Relaxed point defects in La3Sc5O12 (Ia-3d)

Each is one defect in a periodic cell, named by the atoms that it adds and removes. Nearby atoms may have rearranged, and its site needn't be the most stable one. Unless it was free, the lattice is the bulk crystal's, which may come from another functional.

Ag in place of one Sc atom (AgLa12O48Sc19), loosely relaxed in r2SCAN:
80
Lattice="6.5796 6.5796 -6.5796 6.5796 6.5796 6.5796 6.5796 -6.5796 -6.5796" pbc="T T T"
O 12.818 0.722 -11.183
Sc 9.875 -3.278 -9.869
Sc 11.528 -0.001 -9.865
Sc 9.882 3.276 -9.829
O 14.489 2.561 -9.488
O 10.239 1.306 -9.112
Sc 13.166 3.289 -8.207
O 9.177 3.628 -7.843
O 8.564 -0.333 -7.274
O 7.312 -4.615 -6.933
O 12.41 1.999 -6.901
O 13.883 4.609 -6.918
Sc 9.871 -1.641 -6.57
Sc 13.155 0.012 -6.568
La 9.866 1.649 -6.574
La 16.45 4.943 -6.579
Sc 9.908 4.953 -6.572
Sc 6.596 6.571 -6.576
O 7.245 1.952 -6.288
O 8.559 6.209 -5.892
O 15.177 6.949 -5.93
O 11.171 -0.339 -5.844
O 9.149 -2.932 -5.26
O 15.748 2.938 -5.276
O 10.659 3.779 -5.151
Sc 6.586 3.274 -4.95
La 6.583 -3.31 -4.92
La 13.205 3.253 -4.923
O 12.969 5.998 -4.703
O 6.931 -0.747 -4.607
O 13.506 0.741 -4.576
O 10.164 7.86 -4.102
O 9.518 1.327 -4.028
O 16.801 5.28 -4.01
O 7.914 3.988 -3.671
O 5.269 2.588 -3.649
O 14.468 9.134 -3.596
Ag 11.516 6.048 -3.417
La 4.939 0.007 -3.288
Sc 8.241 -0.028 -3.323
La 11.523 -0.021 -3.284
Sc 9.848 3.248 -3.251
La 8.28 6.63 -3.289
La 14.784 6.597 -3.27
Sc 9.897 9.816 -3.307
O 5.278 -2.579 -2.92
O 11.838 2.581 -2.91
O 14.462 4.011 -2.941
O 9.534 -1.328 -2.586
O 2.943 1.321 -2.581
O 10.068 5.268 -2.34
O 6.955 0.738 -2.044
O 6.239 5.867 -1.962
O 12.76 7.068 -2.005
La 6.578 3.345 -1.661
La 13.132 9.883 -1.658
Sc 13.165 3.288 -1.625
O 9.127 2.941 -1.296
O 4.006 3.663 -1.318
O 10.629 9.521 -1.323
O 4.629 -0.34 -0.742
O 11.207 0.344 -0.741
O 8.527 6.981 -0.651
O 12.424 4.549 -0.301
Sc 6.623 0.06 -0.095
La 3.312 1.642 0.025
Sc 9.916 1.655 -0.013
Sc 13.128 6.521 -0.001
Sc 9.903 8.225 -0.009
La 9.827 4.94 0.095
O 5.885 2.007 0.277
O 7.29 4.614 0.394
O 12.441 11.176 0.354
O 11.173 6.912 0.762
O 10.579 2.92 1.358
Sc 6.591 3.244 1.646
O 9.515 5.256 2.621
O 5.274 3.997 2.913
Sc 8.227 6.584 3.308
O 6.93 5.824 4.598

Ag in place of one Sc atom (AgLa12O48Sc19, charge +2), loosely relaxed in r2SCAN:
80
Lattice="6.5796 6.5796 -6.5796 6.5796 6.5796 6.5796 6.5796 -6.5796 -6.5796" pbc="T T T"
O 12.876 0.722 -11.158
Sc 11.572 -0.018 -9.87
Sc 9.927 3.297 -9.86
O 14.528 2.563 -9.507
O 10.226 1.273 -9.17
Sc 13.202 3.302 -8.204
O 9.213 3.65 -7.883
O 8.609 -0.366 -7.248
O 12.48 1.911 -6.998
O 7.276 -4.537 -6.939
O 13.76 4.613 -6.791
Sc 6.577 -6.57 -6.571
La 9.939 1.638 -6.591
Sc 9.907 -1.668 -6.536
Sc 6.689 0.097 -6.509
Sc 9.923 4.925 -6.533
La 16.456 4.917 -6.534
O 7.369 2.01 -6.182
O 11.232 -0.373 -5.858
O 8.579 6.235 -5.88
O 15.013 6.909 -5.79
O 15.74 2.905 -5.285
O 9.183 -2.988 -5.235
O 10.673 3.606 -5.242
La 13.199 3.055 -4.964
La 6.663 -3.362 -4.883
Sc 6.568 3.31 -4.936
O 6.951 -0.812 -4.655
O 13.545 0.676 -4.628
O 9.55 1.226 -4.057
O 11.37 7.001 -4.119
O 10.274 7.937 -4.121
O 16.831 5.282 -4.031
O 7.923 3.964 -3.667
O 14.541 9.176 -3.678
O 5.247 2.575 -3.65
Sc 8.247 -0.062 -3.355
La 4.922 0 -3.373
La 11.542 -0.044 -3.268
Sc 9.868 3.157 -3.305
Sc 16.45 3.313 -3.314
La 8.315 6.504 -3.322
La 14.866 6.659 -3.271
Sc 9.92 -3.237 -3.236
O 14.379 4.1 -3.059
O 5.327 -2.599 -2.939
O 11.881 2.485 -2.936
O 2.908 1.336 -2.601
O 9.513 -1.334 -2.538
O 10.06 5.049 -2.487
Ag 11.678 6.112 -2.365
O 6.941 0.681 -2.067
O 6.298 5.803 -2.013
O 13.067 7.432 -1.914
La 6.585 3.311 -1.672
Sc 13.159 3.32 -1.701
La 13.226 9.931 -1.651
O 9.1 2.821 -1.297
O 3.966 3.663 -1.348
O 10.628 9.508 -1.306
O 4.612 -0.356 -0.765
O 12.296 4.894 -0.762
O 11.152 0.33 -0.663
O 8.595 6.886 -0.726
Sc 6.572 0.065 -0.219
La 3.285 1.632 -0.112
Sc 6.601 6.52 -0.037
Sc 9.901 8.197 -0.015
Sc 9.829 1.605 0.063
La 9.774 4.872 0.069
O 5.856 1.964 0.249
O 7.292 4.553 0.371
O 12.441 11.204 0.351
O 11.227 6.938 0.741
O 10.663 2.937 1.289
Sc 6.564 3.205 1.638
O 9.547 5.255 2.575
O 5.298 4.008 2.944
Sc 8.238 6.549 3.296
O 6.939 5.879 4.619

Ag in place of one Sc atom (AgLa12O48Sc19, charge +4, atomic moments summing to 1.7 μB), loosely relaxed in r2SCAN:
80
Lattice="6.5796 6.5796 -6.5796 6.5796 6.5796 6.5796 6.5796 -6.5796 -6.5796" pbc="T T T"
O 12.861 0.72 -11.154
Sc 11.552 -0.018 -9.87
Sc 9.929 3.287 -9.849
O 14.556 2.526 -9.506
O 10.222 1.276 -9.157
Sc 13.214 3.3 -8.206
O 9.197 3.649 -7.881
O 8.602 -0.38 -7.227
O 12.47 1.916 -7.008
O 7.265 -4.534 -6.946
O 13.758 4.625 -6.791
Sc 6.571 -6.565 -6.568
La 9.928 1.634 -6.602
Sc 9.907 -1.677 -6.52
Sc 6.698 0.09 -6.479
Sc 9.897 4.933 -6.532
La 16.45 4.925 -6.527
O 7.367 2.005 -6.183
O 11.228 -0.37 -5.853
O 8.601 6.289 -5.824
O 15.007 6.923 -5.793
O 15.733 2.919 -5.298
O 9.227 -3.053 -5.229
O 10.679 3.638 -5.237
La 13.186 3.059 -4.97
La 6.657 -3.377 -4.88
Sc 6.569 3.312 -4.935
O 6.957 -0.827 -4.645
O 13.532 0.672 -4.631
O 10.47 7.818 -4.187
O 9.553 1.232 -4.066
O 11.485 6.987 -4.119
O 16.818 5.285 -4.047
O 5.244 2.575 -3.654
O 7.92 3.982 -3.659
O 14.531 9.165 -3.676
La 4.928 -0.009 -3.365
Sc 8.237 -0.036 -3.354
La 11.543 -0.025 -3.268
Sc 9.858 3.153 -3.318
Sc 16.442 3.317 -3.337
La 8.229 6.498 -3.26
La 14.888 6.646 -3.263
Sc 9.889 -3.175 -3.215
O 14.371 4.108 -3.074
O 5.332 -2.599 -2.934
O 11.863 2.488 -2.94
O 2.899 1.34 -2.627
O 9.49 -1.325 -2.526
O 10.078 5.07 -2.527
Ag 11.715 6.061 -2.323
O 6.937 0.714 -2.067
O 6.285 5.807 -2.009
O 13.068 7.404 -1.909
La 6.575 3.303 -1.671
Sc 13.158 3.308 -1.72
La 13.221 9.937 -1.643
O 3.961 3.684 -1.368
O 9.116 2.848 -1.302
O 10.624 9.492 -1.325
O 4.598 -0.349 -0.752
O 11.152 0.335 -0.675
O 12.286 4.881 -0.748
O 8.592 6.882 -0.734
Sc 6.575 0.074 -0.221
La 3.256 1.649 -0.208
Sc 6.594 6.534 -0.026
Sc 9.898 8.197 -0.014
Sc 9.837 1.613 0.062
La 9.758 4.881 0.097
O 5.838 1.97 0.271
O 12.45 11.207 0.348
O 7.296 4.563 0.364
O 11.222 6.925 0.732
O 10.671 2.94 1.296
Sc 6.568 3.227 1.636
O 9.55 5.247 2.572
O 5.279 3.986 2.95
Sc 8.23 6.544 3.282
O 6.947 5.874 4.627

Ag in place of one Sc atom (AgLa12O48Sc19, charge +1, atomic moments summing to 0.8 μB), loosely relaxed in r2SCAN:
80
Lattice="6.5796 6.5796 -6.5796 6.5796 6.5796 6.5796 6.5796 -6.5796 -6.5796" pbc="T T T"
O 12.831 0.716 -11.163
Sc 11.51 -0.012 -9.877
Sc 9.897 3.279 -9.805
O 14.531 2.533 -9.495
O 10.23 1.295 -9.108
Sc 13.174 3.244 -8.211
O 9.237 3.628 -7.76
O 8.522 -0.371 -7.321
O 13.929 4.579 -6.977
O 7.315 -4.617 -6.949
O 12.335 2.036 -6.852
Sc 9.841 -1.671 -6.577
Sc 13.122 0.002 -6.561
La 9.783 1.562 -6.645
La 16.465 4.946 -6.566
Sc 6.604 6.583 -6.557
Sc 9.941 4.992 -6.496
O 7.196 1.923 -6.372
O 11.134 -0.363 -5.867
O 8.595 6.27 -5.887
O 15.165 6.946 -5.913
O 9.175 -3.004 -5.261
O 15.756 2.916 -5.291
Sc 6.602 3.229 -4.966
La 6.593 -3.333 -4.923
La 13.278 3.253 -4.93
O 10.794 4.289 -4.803
O 6.944 -0.726 -4.663
O 13.047 5.858 -4.732
O 13.51 0.714 -4.589
O 9.506 1.407 -4.105
O 10.247 7.914 -4.054
O 16.783 5.278 -4.034
O 5.278 2.574 -3.659
O 7.913 3.979 -3.672
O 14.46 9.149 -3.561
Ag 11.57 5.753 -3.473
Sc 8.237 0.032 -3.38
Sc 9.899 -3.218 -3.265
La 4.947 -0.013 -3.316
La 11.523 0.036 -3.292
La 14.764 6.593 -3.292
Sc 9.827 3.265 -3.158
La 8.273 6.58 -3.24
O 5.305 -2.585 -2.928
O 11.832 2.527 -2.918
O 14.481 3.969 -2.933
O 9.529 -1.262 -2.624
O 2.963 1.318 -2.582
O 10.07 5.248 -2.299
O 6.952 0.723 -2.058
O 12.597 6.906 -2.147
O 6.244 5.873 -1.98
La 6.56 3.318 -1.656
La 13.134 9.965 -1.655
Sc 13.149 3.27 -1.638
O 9.101 2.912 -1.261
O 4.015 3.669 -1.337
O 10.634 9.565 -1.325
O 4.63 -0.347 -0.755
O 11.21 0.341 -0.718
O 8.487 6.989 -0.671
O 12.394 4.507 -0.291
Sc 6.636 0.022 -0.106
La 3.314 1.648 -0.089
Sc 13.063 6.487 -0.06
Sc 9.897 8.22 -0.054
Sc 9.919 1.645 0.021
La 9.799 4.93 0.119
O 5.876 1.973 0.285
O 7.262 4.606 0.391
O 12.478 11.185 0.387
O 11.146 6.897 0.735
O 10.57 2.915 1.39
Sc 6.581 3.228 1.649
O 9.511 5.244 2.641
O 5.278 4.018 2.912
Sc 8.23 6.585 3.309
Sc 9.889 9.879 3.264
O 6.934 5.84 4.607

Ag in place of one Sc atom (AgLa12O48Sc19, charge +3, atomic moments summing to 0.9 μB), loosely relaxed in r2SCAN:
80
Lattice="6.5796 6.5796 -6.5796 6.5796 6.5796 6.5796 6.5796 -6.5796 -6.5796" pbc="T T T"
Sc 13.148 0.012 -13.144
O 12.858 0.721 -11.153
Sc 11.552 -0.017 -9.87
Sc 9.925 3.293 -9.851
O 14.554 2.53 -9.507
O 10.224 1.28 -9.158
Sc 13.212 3.295 -8.207
O 9.199 3.654 -7.88
O 8.604 -0.378 -7.228
O 12.471 1.913 -7.007
O 7.266 -4.535 -6.946
O 13.755 4.621 -6.798
La 9.932 1.64 -6.596
Sc 9.908 -1.674 -6.521
Sc 6.699 0.101 -6.487
Sc 9.898 4.93 -6.527
La 16.449 4.924 -6.523
O 7.374 2.007 -6.177
O 11.225 -0.37 -5.854
O 8.6 6.285 -5.821
O 15.003 6.914 -5.793
O 15.734 2.915 -5.298
O 9.229 -3.05 -5.231
O 10.681 3.634 -5.237
La 13.188 3.056 -4.974
La 6.654 -3.376 -4.878
Sc 6.569 3.309 -4.931
O 6.96 -0.824 -4.649
O 13.533 0.67 -4.626
O 10.475 7.83 -4.183
O 9.554 1.239 -4.057
O 11.472 6.968 -4.127
O 16.82 5.286 -4.044
O 5.247 2.573 -3.654
O 7.917 3.978 -3.653
O 14.53 9.174 -3.675
La 4.92 -0.005 -3.382
Sc 8.238 -0.034 -3.356
La 11.543 -0.022 -3.266
Sc 9.863 3.163 -3.302
Sc 16.45 3.32 -3.338
La 8.235 6.493 -3.262
La 14.888 6.654 -3.264
Sc 9.888 -3.175 -3.215
O 14.371 4.11 -3.078
O 5.333 -2.603 -2.938
O 11.871 2.488 -2.94
O 2.894 1.345 -2.622
O 9.49 -1.323 -2.529
O 10.075 5.074 -2.516
Ag 11.72 6.061 -2.324
O 6.926 0.702 -2.076
O 6.284 5.807 -2.012
O 13.075 7.409 -1.914
La 6.575 3.3 -1.668
Sc 13.161 3.309 -1.722
La 13.226 9.931 -1.643
O 3.962 3.682 -1.365
O 9.108 2.834 -1.294
O 10.618 9.495 -1.324
O 4.595 -0.351 -0.753
O 12.293 4.879 -0.75
O 11.15 0.333 -0.673
O 8.586 6.889 -0.732
Sc 6.572 0.07 -0.228
La 3.254 1.647 -0.205
Sc 6.59 6.527 -0.022
Sc 9.9 8.193 -0.014
Sc 9.831 1.611 0.062
La 9.758 4.881 0.08
O 5.842 1.964 0.277
O 7.292 4.561 0.363
O 12.455 11.204 0.35
O 11.227 6.928 0.727
O 10.67 2.943 1.29
Sc 6.568 3.23 1.637
O 9.546 5.248 2.57
O 5.28 3.989 2.952
Sc 8.232 6.544 3.284
O 6.948 5.876 4.627

Ag in place of one Sc atom (AgLa24O96Sc39, charge -2), relaxed in r2SCAN:
160
Lattice="0 0 -13.1591 0 13.1591 0 13.1591 0 0" pbc="T T T"
Sc 6.573 6.583 -13.152
Sc 3.313 11.515 -13.155
La 9.864 11.53 -13.154
La 3.305 1.646 -13.101
La 9.859 4.942 -13.15
La 3.288 8.232 -13.149
Sc 0.008 13.156 -13.15
O 5.876 1.972 -12.826
O 7.29 4.599 -12.808
O 0.707 8.558 -12.824
O 12.424 11.18 -12.824
O 8.593 0.378 -12.491
O 4.6 6.234 -12.452
O 11.172 6.94 -12.452
O 1.969 12.776 -12.467
O 2.508 3.748 -11.851
O 10.605 2.954 -11.848
O 9.147 9.524 -11.846
O 3.996 10.203 -11.841
La 0.006 3.286 -11.499
Sc 6.557 3.285 -11.514
La 6.565 9.929 -11.514
Sc 13.125 9.856 -11.529
O 6.425 12.285 -11.318
O 12.808 0.72 -11.188
O 0.325 5.881 -11.183
O 6.927 7.278 -11.184
O 3.444 1.449 -10.744
O 9.512 5.273 -10.598
O 2.928 7.864 -10.617
O 10.222 11.84 -10.589
O 7.901 2.596 -10.253
O 5.251 4.027 -10.228
O 11.831 9.128 -10.225
O 1.278 10.54 -10.248
La 1.763 0 -9.869
Ag 4.935 0.006 -9.874
La 8.105 0.001 -9.871
Sc 11.515 0.001 -9.869
Sc 3.264 3.298 -9.891
Sc 9.861 3.281 -9.872
Sc 1.634 6.58 -9.869
La 4.925 6.58 -9.869
Sc 8.216 6.58 -9.869
La 11.502 6.581 -9.87
Sc 9.862 9.879 -9.866
Sc 3.265 9.863 -9.847
O 1.276 2.621 -9.49
O 11.831 4.032 -9.514
O 5.252 9.132 -9.51
O 7.902 10.564 -9.485
O 10.222 1.319 -9.149
O 2.928 5.297 -9.121
O 9.512 7.887 -9.14
O 3.447 11.712 -8.996
O 6.927 5.881 -8.553
O 0.325 7.278 -8.555
O 12.809 12.44 -8.55
O 6.425 0.872 -8.421
La 6.564 3.23 -8.224
Sc 13.124 3.304 -8.21
La 0.008 9.871 -8.242
Sc 6.558 9.874 -8.224
O 3.995 2.956 -7.898
O 9.147 3.635 -7.891
O 2.51 9.413 -7.887
O 10.606 10.206 -7.89
O 1.969 0.383 -7.271
O 11.172 6.22 -7.286
O 4.6 6.925 -7.285
O 8.593 12.782 -7.248
O 12.424 1.979 -6.914
O 0.707 4.602 -6.914
O 7.29 8.559 -6.931
O 5.875 11.187 -6.912
Sc 0.008 0.003 -6.588
Sc 6.606 0.021 -6.571
Sc 3.312 1.645 -6.584
La 9.864 1.63 -6.583
La 3.287 4.926 -6.591
Sc 9.859 4.924 -6.576
Sc 6.573 6.575 -6.585
Sc 13.152 6.577 -6.575
Sc 3.284 8.208 -6.554
La 9.86 8.217 -6.588
La 3.306 11.514 -6.639
Sc 9.903 11.5 -6.565
O 5.852 4.599 -6.229
O 12.436 8.551 -6.223
O 0.721 11.18 -6.236
O 7.362 1.982 -6.122
O 8.552 6.222 -5.855
O 4.618 0.359 -5.841
O 1.966 6.917 -5.838
O 11.197 12.805 -5.838
O 2.579 2.938 -5.269
O 10.595 3.648 -5.26
O 4.019 9.518 -5.268
O 9.162 10.204 -5.267
La 0.01 3.282 -4.928
Sc 6.586 3.314 -4.918
Sc 0.011 9.866 -4.945
La 6.583 9.879 -4.944
O 0.356 0.729 -4.596
O 12.806 5.853 -4.593
O 6.228 7.294 -4.6
O 6.941 12.41 -4.572
O 9.544 1.314 -3.989
O 3.643 5.268 -4.006
O 10.225 7.885 -4.017
O 2.942 11.843 -3.989
O 5.27 2.583 -3.636
O 7.905 4.031 -3.628
O 1.319 9.144 -3.648
O 11.857 10.577 -3.65
Sc 1.653 0 -3.29
La 4.945 0 -3.29
Sc 8.236 0 -3.29
La 11.528 -0.001 -3.289
Sc 3.297 3.283 -3.285
Sc 9.877 3.294 -3.287
La 1.648 6.58 -3.289
Sc 4.935 6.579 -3.289
La 8.223 6.58 -3.289
Sc 11.515 6.579 -3.289
Sc 3.297 9.875 -3.294
Sc 9.877 9.865 -3.292
O 7.904 9.128 -2.951
O 11.857 2.582 -2.929
O 1.319 4.014 -2.931
O 5.269 10.576 -2.944
O 2.941 1.316 -2.59
O 10.225 5.274 -2.561
O 3.644 7.89 -2.574
O 9.543 11.845 -2.589
O 6.942 0.748 -2.007
O 6.229 5.865 -1.979
O 12.806 7.307 -1.985
O 0.357 12.43 -1.983
Sc 6.586 9.845 -1.661
La 0.01 9.878 -1.651
Sc 0.011 3.293 -1.634
La 6.582 3.279 -1.636
O 9.161 2.955 -1.312
O 4.018 3.641 -1.31
O 10.594 9.512 -1.318
O 2.579 10.221 -1.31
O 11.197 0.355 -0.741
O 1.966 6.242 -0.74
O 8.552 6.937 -0.724
O 4.618 12.801 -0.738
O 7.362 11.177 -0.457
O 12.435 4.609 -0.356
O 0.722 1.978 -0.344
O 5.853 8.559 -0.349
Sc 9.904 1.659 -0.014
Sc 3.284 4.952 -0.024
Sc 13.153 6.582 -0.004
Sc 9.859 8.235 -0.003
Sc 6.606 13.138 -0.007

Ag in place of one Sc atom (AgLa24O96Sc39, charge -1, atomic moments summing to 0.9 μB), relaxed in r2SCAN:
160
Lattice="0 0 -13.1591 0 13.1591 0 13.1591 0 0" pbc="T T T"
La 9.866 4.944 -13.155
Sc 6.576 6.584 -13.154
Sc 3.316 11.521 -13.156
La 9.87 11.53 -13.153
Sc 0.015 13.157 -13.156
La 3.312 1.642 -13.1
La 3.284 8.232 -13.144
O 5.884 1.986 -12.853
O 7.294 4.605 -12.806
O 0.714 8.558 -12.814
O 12.429 11.182 -12.813
O 8.602 0.381 -12.508
O 1.976 12.784 -12.467
O 4.599 6.238 -12.445
O 11.177 6.939 -12.447
O 2.54 3.698 -11.851
O 10.601 2.954 -11.85
O 9.143 9.521 -11.846
O 4.019 10.254 -11.804
La 0.009 3.286 -11.51
Sc 6.577 3.273 -11.525
La 6.585 9.889 -11.512
Sc 13.141 9.864 -11.519
O 6.423 12.419 -11.3
O 12.812 0.725 -11.189
O 0.336 5.868 -11.183
O 6.928 7.302 -11.181
O 3.529 1.362 -10.703
O 9.514 5.27 -10.595
O 2.931 7.88 -10.598
O 10.222 11.845 -10.59
O 7.895 2.572 -10.23
O 5.265 4.009 -10.243
O 11.836 9.141 -10.22
O 1.301 10.548 -10.236
La 1.73 0.04 -9.87
La 8.175 0.016 -9.863
Sc 3.294 3.252 -9.897
Sc 9.869 3.285 -9.87
Sc 1.639 6.568 -9.867
La 4.929 6.563 -9.868
Sc 8.218 6.577 -9.869
La 11.507 6.582 -9.869
Sc 9.863 9.878 -9.867
Ag 4.959 12.771 -9.914
Sc 11.526 13.157 -9.872
Sc 3.259 9.843 -9.836
O 1.299 2.59 -9.501
O 11.842 4.021 -9.514
O 5.251 9.145 -9.509
O 7.888 10.572 -9.507
O 10.233 1.319 -9.151
O 2.94 5.273 -9.143
O 9.51 7.889 -9.145
O 3.432 11.772 -8.944
O 6.924 5.854 -8.563
O 0.336 7.28 -8.559
O 6.279 0.715 -8.522
O 12.808 12.436 -8.549
La 6.545 3.239 -8.245
Sc 13.143 3.29 -8.217
La 0.005 9.882 -8.23
Sc 6.565 9.866 -8.222
O 4.016 2.944 -7.901
O 9.145 3.637 -7.894
O 2.521 9.444 -7.878
O 10.593 10.214 -7.891
O 1.955 0.394 -7.255
O 11.175 6.226 -7.295
O 4.601 6.923 -7.296
O 8.567 12.794 -7.282
O 12.416 1.983 -6.92
O 0.712 4.598 -6.923
O 7.294 8.55 -6.933
O 5.853 11.158 -6.908
Sc 13.158 0.009 -6.586
Sc 3.315 1.641 -6.584
La 9.862 1.639 -6.588
La 3.288 4.925 -6.595
Sc 9.862 4.929 -6.583
Sc 6.577 6.567 -6.589
Sc 13.156 6.577 -6.58
Sc 3.289 8.208 -6.559
La 9.865 8.223 -6.586
La 3.264 11.51 -6.56
Sc 9.878 11.508 -6.575
Sc 6.569 13.137 -6.589
O 7.297 1.962 -6.227
O 5.858 4.59 -6.24
O 12.438 8.554 -6.228
O 0.716 11.185 -6.218
O 8.555 6.227 -5.862
O 4.6 0.335 -5.834
O 1.972 6.917 -5.847
O 11.18 12.807 -5.849
O 2.58 2.939 -5.275
O 10.594 3.649 -5.268
O 9.149 10.213 -5.268
O 4.006 9.505 -5.248
La 0.006 3.284 -4.93
Sc 6.587 3.288 -4.947
Sc 0.005 9.861 -4.935
La 6.574 9.869 -4.934
O 0.342 0.728 -4.592
O 12.806 5.856 -4.599
O 6.226 7.291 -4.606
O 6.933 12.412 -4.597
O 9.526 1.321 -4.018
O 3.644 5.269 -4.011
O 10.223 7.89 -4.017
O 2.932 11.838 -3.98
O 5.269 2.58 -3.655
O 7.898 4.021 -3.656
O 1.315 9.144 -3.636
O 11.85 10.581 -3.646
Sc 1.646 0.007 -3.285
La 4.938 0.003 -3.294
La 11.52 0 -3.289
Sc 3.296 3.285 -3.29
Sc 9.872 3.298 -3.296
La 1.646 6.576 -3.292
Sc 4.935 6.578 -3.29
La 8.224 6.582 -3.296
Sc 11.515 6.582 -3.291
Sc 3.296 9.866 -3.275
Sc 9.872 9.869 -3.292
Sc 8.234 13.156 -3.315
O 11.848 2.58 -2.931
O 1.318 4.016 -2.938
O 7.897 9.135 -2.94
O 5.269 10.583 -2.933
O 2.944 1.315 -2.586
O 10.218 5.277 -2.569
O 3.645 7.886 -2.558
O 9.527 11.847 -2.583
O 6.943 0.745 -2.026
O 6.234 5.866 -1.978
O 12.807 7.304 -1.98
O 0.355 12.428 -1.983
La 6.577 3.298 -1.66
Sc 0.01 3.292 -1.642
La 0.002 9.878 -1.643
Sc 6.587 9.862 -1.649
O 9.155 2.959 -1.32
O 4.021 3.649 -1.317
O 10.593 9.517 -1.317
O 2.583 10.212 -1.293
O 11.204 0.35 -0.745
O 1.976 6.244 -0.726
O 8.552 6.939 -0.719
O 4.627 12.807 -0.734
O 12.439 4.606 -0.358
O 7.335 11.183 -0.396
O 0.723 1.98 -0.35
O 5.854 8.569 -0.34
Sc 6.619 0.023 -0.054
Sc 9.913 1.664 -0.027
Sc 3.289 4.943 -0.015
Sc 13.156 6.581 -0.002
Sc 9.864 8.234 -0.002
